Relaxed crystal structures

K2Lu2HfO6 (C2/m), relaxed in r2SCAN:
{"group": "C2/m", "cell": {"a": 5.738, "b": 9.873, "c": 6.564, "beta": 106.89}, "sites": [["Hf", "2a", 0, 0, 0], ["Lu", "4g", 0, 0.3349, 0], ["K", "4h", 0, 0.1679, 0.5], ["O", "4i", 0.7451, 0, 0.1724], ["O", "8j", 0.2135, 0.1612, 0.1722]]}

KNaCaLu4O8 (P21/m), relaxed in r2SCAN:
{"group": "P2_1/m", "cell": {"a": 5.769, "b": 6.683, "c": 11.951, "beta": 89.22}, "sites": [["Na", "2a", 0, 0, 0], ["Ca", "2e", 0.4993, 0.25, 0.0016], ["K", "2e", 0.797, 0.25, 0.4984], ["Lu", "4f", 0.6551, -0.0015, 0.2383], ["Lu", "2e", 0.1547, 0.25, 0.2359], ["Lu", "2e", 0.8501, 0.25, 0.7733], ["O", "4f", 0.3338, 0.0006, 0.1206], ["O", "2e", 0.8178, 0.25, 0.1278], ["O", "2e", 0.1844, 0.25, 0.874], ["O", "4f", -0.0092, -0.0015, 0.3166], ["O", "2e", 0.4873, 0.25, 0.3173], ["O", "2e", 0.5258, 0.25, 0.686]]}

CsNa2Lu7O12 (C2/m), relaxed in r2SCAN:
{"group": "C2/m", "cell": {"a": 5.814, "b": 10.038, "c": 12.724, "beta": 98.61}, "sites": [["Lu", "2a", 0, 0, 0], ["Na", "4g", 0, 0.3344, 0], ["Cs", "2d", 0, 0.5, 0.5], ["Lu", "4i", 0.7466, 0, 0.2218], ["Lu", "8j", 0.2394, 0.1666, 0.2203], ["O", "4i", 0.3439, 0, 0.1099], ["O", "8j", 0.8826, 0.1547, 0.1109], ["O", "4i", 0.103, 0, 0.2965], ["O", "8j", 0.0951, 0.3348, 0.2904]]}

RbNa3Lu4Hf2O12 (C2/m), relaxed in r2SCAN:
{"group": "C2/m", "cell": {"a": 5.697, "b": 9.893, "c": 12.425, "beta": 97.91}, "sites": [["Na", "2a", 0, 0, 0], ["Na", "4g", 0, 0.3338, 0], ["Rb", "2d", 0, 0.5, 0.5], ["Hf", "4i", 0.7348, 0, 0.2235], ["Lu", "8j", 0.2339, 0.1673, 0.2268], ["O", "4i", 0.3855, 0, 0.1284], ["O", "8j", 0.865, 0.1601, 0.128], ["O", "4i", 0.0766, 0, 0.304], ["O", "8j", 0.599, 0.156, 0.3046]]}

CsNa5Lu10O18 (C2/m), relaxed in r2SCAN:
{"group": "C2/m", "cell": {"a": 5.87, "b": 9.892, "c": 17.908, "beta": 89.07}, "sites": [["Na", "2a", 0, 0, 0], ["Lu", "4g", 0, 0.3278, 0], ["Cs", "2c", 0, 0, 0.5], ["Lu", "4i", 0.6839, 0, 0.1473], ["Na", "8j", 0.1791, 0.1614, 0.1496], ["Lu", "4i", 0.363, 0, 0.3068], ["Lu", "8j", 0.852, 0.1674, 0.3024], ["O", "4i", 0.3884, 0, 0.0732], ["O", "8j", 0.8133, 0.1679, 0.0692], ["O", "4i", 0.9856, 0, 0.2234], ["O", "8j", 0.5282, 0.1552, 0.2274], ["O", "4i", 0.6878, 0, 0.3576], ["O", "8j", 0.1776, 0.1652, 0.3527]]}

CsNa4LiLu10O18 (C2/m), relaxed in r2SCAN:
{"group": "C2/m", "cell": {"a": 5.851, "b": 9.855, "c": 17.879, "beta": 88.74}, "sites": [["Li", "2a", 0, 0, 0], ["Lu", "4g", 0, 0.3283, 0], ["Cs", "2c", 0, 0, 0.5], ["Lu", "4i", 0.692, 0, 0.1461], ["Na", "8j", 0.184, 0.1613, 0.1485], ["Lu", "4i", 0.364, 0, 0.3054], ["Lu", "8j", 0.8542, 0.1675, 0.302], ["O", "4i", 0.3913, 0, 0.0742], ["O", "8j", 0.8222, 0.1622, 0.0662], ["O", "4i", 0.9914, 0, 0.2231], ["O", "8j", 0.5327, 0.1563, 0.2261], ["O", "4i", 0.6877, 0, 0.357], ["O", "8j", 0.1792, 0.165, 0.3526]]}

CsNa4LiLu8Y2O18 (C2/m), relaxed in r2SCAN:
{"group": "C2/m", "cell": {"a": 5.845, "b": 9.891, "c": 18.019, "beta": 88.82}, "sites": [["Li", "2a", 0, 0, 0], ["Lu", "4g", 0, 0.3284, 0], ["Cs", "2c", 0, 0, 0.5], ["Y", "4i", 0.6936, 0, 0.1471], ["Na", "8j", 0.1858, 0.1618, 0.1496], ["Lu", "4i", 0.361, 0, 0.3062], ["Lu", "8j", 0.8538, 0.1677, 0.3039], ["O", "4i", 0.3882, 0, 0.0734], ["O", "8j", 0.8226, 0.1642, 0.066], ["O", "4i", 0.9979, 0, 0.2259], ["O", "8j", 0.5315, 0.1578, 0.2283], ["O", "4i", 0.6869, 0, 0.3573], ["O", "8j", 0.1796, 0.165, 0.3541]]}

CsNa4Ca2Lu9O18 (C2/m), relaxed in r2SCAN:
{"group": "C2/m", "cell": {"a": 5.795, "b": 10.032, "c": 18.193, "beta": 90.06}, "sites": [["Lu", "2a", 0, 0, 0], ["Lu", "4g", 0, 0.3318, 0], ["Cs", "2c", 0, 0, 0.5], ["Ca", "4i", 0.6668, 0, 0.1573], ["Na", "8j", 0.1671, 0.166, 0.1574], ["Lu", "4i", 0.3363, 0, 0.307], ["Lu", "8j", 0.8335, 0.1676, 0.3066], ["O", "4i", 0.3405, 0, 0.0632], ["O", "8j", 0.8301, 0.1633, 0.0628], ["O", "4i", 0.9883, 0, 0.2302], ["O", "8j", 0.5062, 0.161, 0.2305], ["O", "4i", 0.6711, 0, 0.3574], ["O", "8j", 0.166, 0.1651, 0.356]]}

CsNaCa2Lu6O12 (C2/m), relaxed in r2SCAN:
{"group": "C2/m", "cell": {"a": 5.81, "b": 10.069, "c": 12.825, "beta": 98.65}, "sites": [["Na", "2a", 0, 0, 0], ["Ca", "4g", 0, 0.3338, 0], ["Cs", "2d", 0, 0.5, 0.5], ["Lu", "4i", 0.7424, 0, 0.2229], ["Lu", "8j", 0.2396, 0.1676, 0.2231], ["O", "4i", 0.3819, 0, 0.1134], ["O", "8j", 0.866, 0.172, 0.114], ["O", "4i", 0.1004, 0, 0.2929], ["O", "8j", 0.0962, 0.335, 0.2947]]}

CsNa3LiCa2Lu9O18 (Cm), relaxed in r2SCAN:
{"group": "Cm", "cell": {"a": 5.792, "b": 9.962, "c": 18.005, "beta": 89.69}, "sites": [["Li", "2a", 0.0578, 0, -0.0002], ["Lu", "4b", 0.0157, 0.3322, -0.0011], ["Cs", "2a", -0.0085, 0, 0.5023], ["Lu", "2a", 0.3151, 0, 0.8531], ["Na", "4b", 0.827, 0.1625, 0.8521], ["Lu", "2a", 0.6465, 0, 0.6973], ["Lu", "4b", 0.1539, 0.1672, 0.6983], ["O", "2a", 0.6204, 0, 0.9265], ["O", "4b", 0.1858, 0.1627, 0.932], ["O", "2a", 0.0107, 0, 0.7762], ["O", "4b", 0.4742, 0.1552, 0.7748], ["O", "2a", 0.316, 0, 0.6448], ["O", "4b", 0.8225, 0.1651, 0.6486], ["Na", "2a", 0.6725, 0, 0.149], ["Ca", "4b", 0.1635, 0.1628, 0.1491], ["O", "2a", 0.3481, 0, 0.0687], ["O", "4b", 0.8331, 0.1817, 0.0689], ["O", "2a", 0.0058, 0, 0.2291], ["O", "4b", 0.4914, 0.1719, 0.2297], ["Lu", "2a", 0.3317, 0, 0.3068], ["Lu", "4b", 0.8276, 0.1679, 0.3067], ["O", "2a", 0.6637, 0, 0.3568], ["O", "4b", 0.1587, 0.1648, 0.3578]]}

Cs2Li3Lu9O16 (P-3m1), relaxed in r2SCAN:
{"group": "P-3m1", "cell": {"a": 6.627, "c": 12.299}, "sites": [["Lu", "1a", 0, 0, 0], ["Li", "3e", 0.5, 0, 0], ["Cs", "2d", "1/3", "2/3", 0.4947], ["Lu", "2d", "1/3", "2/3", 0.2025], ["Lu", "6i", 0.8316, 0.1684, 0.2197], ["O", "6i", 0.1604, 0.8396, 0.1055], ["O", "2d", "1/3", "2/3", 0.8853], ["O", "2c", 0, 0, 0.2946], ["O", "6i", 0.4948, 0.5052, 0.2951]]}

RbNaCaLu4O8 (P2/c), relaxed in r2SCAN:
{"group": "P2/c", "cell": {"a": 12.411, "b": 6.68, "c": 5.789, "beta": 99.35}, "sites": [["Na", "2e", 0, 0.1212, 0.25], ["Ca", "2e", 0, 0.6323, 0.25], ["Rb", "2f", 0.5, 0.8093, 0.25], ["Lu", "4g", 0.2275, 0.1235, 1], ["Lu", "4g", 0.2307, 0.6251, 0.9971], ["O", "4g", 0.1225, 0.1312, 0.6327], ["O", "4g", 0.1189, 0.6179, 0.6205], ["O", "4g", 0.3093, 0.1219, 0.3617], ["O", "4g", 0.3071, 0.6276, 0.3574]]}

NaTlCaLu4O8 (P2/c), relaxed in r2SCAN:
{"group": "P2/c", "cell": {"a": 12.152, "b": 6.694, "c": 5.8, "beta": 98.33}, "sites": [["Na", "2e", 0, 0.1217, 0.25], ["Tl", "2f", 0.5, 0.8246, 0.25], ["Ca", "2e", 0, 0.6312, 0.25], ["Lu", "4g", 0.2306, 0.1231, 0.991], ["Lu", "4g", 0.2357, 0.3753, 0.4889], ["O", "4g", 0.1212, 0.3827, 0.1155], ["O", "4g", 0.1244, 0.1322, 0.6282], ["O", "4g", 0.3121, 0.1224, 0.3488], ["O", "4g", 0.3128, 0.3713, 0.8458]]}

RbNaCaLu4O8 (P21/m), relaxed in r2SCAN:
{"group": "P2_1/m", "cell": {"a": 5.775, "b": 6.689, "c": 12.247, "beta": 89.49}, "sites": [["Na", "2a", 0, 0, 0], ["Ca", "2e", 0.4992, 0.25, 0.0014], ["Rb", "2e", 0.7966, 0.25, 0.4993], ["Lu", "4f", 0.6577, -0.0012, 0.2322], ["Lu", "2e", 0.1565, 0.25, 0.2297], ["Lu", "2e", 0.8472, 0.25, 0.7781], ["O", "4f", 0.3352, 0.0005, 0.1176], ["O", "2e", 0.8187, 0.25, 0.1246], ["O", "2e", 0.1827, 0.25, 0.877], ["O", "4f", -0.0061, -0.0014, 0.3084], ["O", "2e", 0.489, 0.25, 0.3094], ["O", "2e", 0.5209, 0.25, 0.6936]]}

RbNaCaLu4O8 (Cmc21), relaxed in r2SCAN:
{"group": "Cmc2_1", "cell": {"a": 3.315, "b": 11.094, "c": 23.056}, "sites": [["Rb", "4a", 0, 0.9279, 0.25], ["Na", "4a", 0, 0.1366, 0.0339], ["Ca", "4a", 0, 0.8535, 0.9713], ["Lu", "4a", 0, 0.4117, 0.0938], ["Lu", "4a", 0, 0.5867, 0.9102], ["Lu", "4a", 0, 0.6775, 0.1634], ["Lu", "4a", 0, 0.3212, 0.8352], ["O", "4a", 0, 0.488, -0.0023], ["O", "4a", 0, 0.7923, 0.0658], ["O", "4a", 0, 0.2099, 0.9378], ["O", "4a", 0, 0.0439, 0.1243], ["O", "4a", 0, 0.9538, 0.8795], ["O", "4a", 0, 0.3002, 0.1687], ["O", "4a", 0, 0.6989, 0.8342], ["O", "4a", 0, 0.6269, 0.2503]]}
